Relaxed surfaces of SiC2 (P43212)

Miller indices refer to the conventional cell with roughly a = 4.3 Å, c = 5.2 Å. A slab's termination, or an adsorbate's site, needn't be the most stable one. Unless it was free, the lattice is the bulk crystal's, which may come from another functional.

A (101) slab (32 C and 16 Si atoms), relaxed in r2SCAN:
48
Lattice="4.4594 0 0 0 6.7149 0 0 0 26.9032" pbc="T T F"
C 0.49 5.067 7.03
C 3.957 6.073 7.379
Si 2.227 5.243 7.576
C 3.967 0.741 7.835
Si 0.188 3.591 8.185
C 0.546 1.711 8.405
C 2.772 3.547 8.38
Si 2.424 1.536 8.545
C 1.699 5.836 9.34
C 1.721 4.218 9.396
Si 4.275 5.895 9.571
C 2.662 0.161 10.046
C 0.458 2 10.187
Si 2.004 2.981 10.747
C 3.907 2.993 10.951
C 3.986 4.617 11.04
C 2.755 0.406 11.648
Si 0.188 0.666 11.557
C 0.532 5.479 11.92
Si 2.431 5.23 12.003
C 1.737 1.265 12.556
C 1.661 2.876 12.625
Si 4.226 2.843 12.87
C 2.672 3.879 13.376
C 0.442 5.753 13.527
Si 1.996 0.075 14.033
C 3.891 0.041 14.278
C 3.966 1.653 14.347
Si 0.201 4.403 14.901
C 2.762 4.153 14.983
Si 2.418 2.252 15.346
C 0.525 2.512 15.255
C 1.757 5.016 15.863
C 1.677 6.64 15.952
Si 4.233 6.652 16.156
C 2.687 0.918 16.716
C 0.433 2.757 16.857
Si 2.045 3.738 17.332
C 3.951 5.414 17.507
C 3.929 3.796 17.564
Si 0.195 1.382 18.358
C 2.776 1.207 18.498
C 0.543 6.086 18.523
Si 2.417 6.042 18.719
C 1.738 2.177 19.068
Si 4.457 4.39 19.328
C 1.727 3.56 19.524
C 2.72 4.565 19.873

A (001) slab (48 C and 24 Si atoms), relaxed in r2SCAN with the first 30 atoms held:
72
Lattice="4.4594 0 0 0 8.9188 0 0 0 28.7809" pbc="T T F"
C 2.696 0.553 11.88
C 2.696 5.013 11.88
Si 2.456 2.456 12
Si 2.456 6.915 12
C 0.553 2.696 12.12
C 0.553 7.155 12.12
C 2.783 3.993 13.135
C 2.783 8.452 13.135
Si 0.226 4.233 13.255
Si 0.226 8.693 13.255
C 0.466 1.676 13.375
C 0.466 6.136 13.375
C 1.763 3.906 14.39
C 1.763 8.366 14.39
Si 2.004 2.004 14.51
Si 2.004 6.463 14.51
C 3.906 1.763 14.63
C 3.906 6.223 14.63
C 1.676 0.466 15.646
C 1.676 4.926 15.646
Si 4.233 0.226 15.765
Si 4.233 4.686 15.765
C 3.993 2.783 15.885
C 3.993 7.242 15.885
C 2.696 0.553 16.901
C 2.696 5.013 16.901
Si 2.456 2.456 17.02
Si 2.456 6.915 17.02
C 0.553 2.696 17.14
C 0.553 7.155 17.14
Si 2.278 3.114 6.562
Si 2.455 6.993 6.956
C 2.654 5.017 7.093
C 0.409 7.206 7.156
C 0.445 2.839 7.387
Si 4.341 4.569 7.685
Si 0.102 8.763 8.137
C 2.435 4.088 8.242
C 2.727 8.305 8.343
C 0.417 1.752 8.385
C 0.45 6.222 8.379
Si 2.02 1.954 9.435
C 1.718 8.375 9.448
C 1.943 3.879 9.524
Si 2.029 6.49 9.457
C 3.9 1.766 9.62
C 3.915 6.233 9.653
C 1.658 0.469 10.638
C 1.7 4.907 10.616
Si 4.219 0.202 10.706
Si 4.236 4.665 10.697
C 3.99 2.78 10.851
C 3.999 7.234 10.887
C 2.784 3.946 18.119
C 0.296 6.119 18.21
C 2.78 8.459 18.15
C 0.475 1.692 18.255
Si 0.194 4.236 18.279
Si 0.188 8.767 18.303
C 1.807 3.993 19.313
C 1.766 8.476 19.369
C 4.388 6.16 19.528
Si 1.113 2.308 19.847
Si 2.193 6.788 20.145
C 2.115 5.008 20.36
C 1.754 0.613 20.546
C 3.984 6.976 20.743
Si 3.945 4.964 20.897
C 4.297 3.107 21.111
C 3.073 0.844 21.301
Si 0.092 8.649 21.308
C 3.542 2.102 21.399

A (001) slab (48 C and 24 Si atoms), relaxed in r2SCAN with the first 30 atoms held:
72
Lattice="4.4594 0 0 0 8.9188 0 0 0 28.7809" pbc="T T F"
C 2.696 0.553 11.88
C 2.696 5.013 11.88
Si 2.456 2.456 12
Si 2.456 6.915 12
C 0.553 2.696 12.12
C 0.553 7.155 12.12
C 2.783 3.993 13.135
C 2.783 8.452 13.135
Si 0.226 4.233 13.255
Si 0.226 8.693 13.255
C 0.466 1.676 13.375
C 0.466 6.136 13.375
C 1.763 3.906 14.39
C 1.763 8.366 14.39
Si 2.004 2.004 14.51
Si 2.004 6.463 14.51
C 3.906 1.763 14.63
C 3.906 6.223 14.63
C 1.676 0.466 15.646
C 1.676 4.926 15.646
Si 4.233 0.226 15.765
Si 4.233 4.686 15.765
C 3.993 2.783 15.885
C 3.993 7.242 15.885
C 2.696 0.553 16.901
C 2.696 5.013 16.901
Si 2.456 2.456 17.02
Si 2.456 6.915 17.02
C 0.553 2.696 17.14
C 0.553 7.155 17.14
Si 2.237 3.098 6.548
Si 2.446 7.037 6.952
C 2.623 5.029 7.088
C 0.389 7.209 7.163
C 0.481 2.879 7.426
Si 4.338 4.612 7.604
C 2.392 4.095 8.224
Si 0.096 8.763 8.151
C 2.721 8.325 8.326
C 0.416 1.775 8.391
C 0.444 6.222 8.39
Si 2.026 1.948 9.436
C 1.695 8.382 9.439
C 1.968 3.881 9.521
Si 2.031 6.497 9.453
C 3.902 1.772 9.621
C 3.913 6.226 9.654
C 1.654 0.471 10.641
C 1.71 4.905 10.616
Si 4.219 0.202 10.706
Si 4.241 4.668 10.704
C 3.991 2.783 10.852
C 3.997 7.234 10.886
C 2.785 3.947 18.119
C 0.294 6.12 18.211
C 2.78 8.458 18.151
C 0.476 1.694 18.254
Si 0.193 4.237 18.279
Si 0.187 8.768 18.303
C 1.808 3.995 19.311
C 1.765 8.477 19.369
C 4.391 6.16 19.529
Si 1.117 2.31 19.848
Si 2.186 6.791 20.156
C 2.117 5.01 20.356
C 1.755 0.613 20.546
C 3.981 6.978 20.742
Si 3.942 4.966 20.898
C 4.297 3.108 21.107
C 3.073 0.844 21.299
Si 0.093 8.647 21.319
C 3.541 2.104 21.395
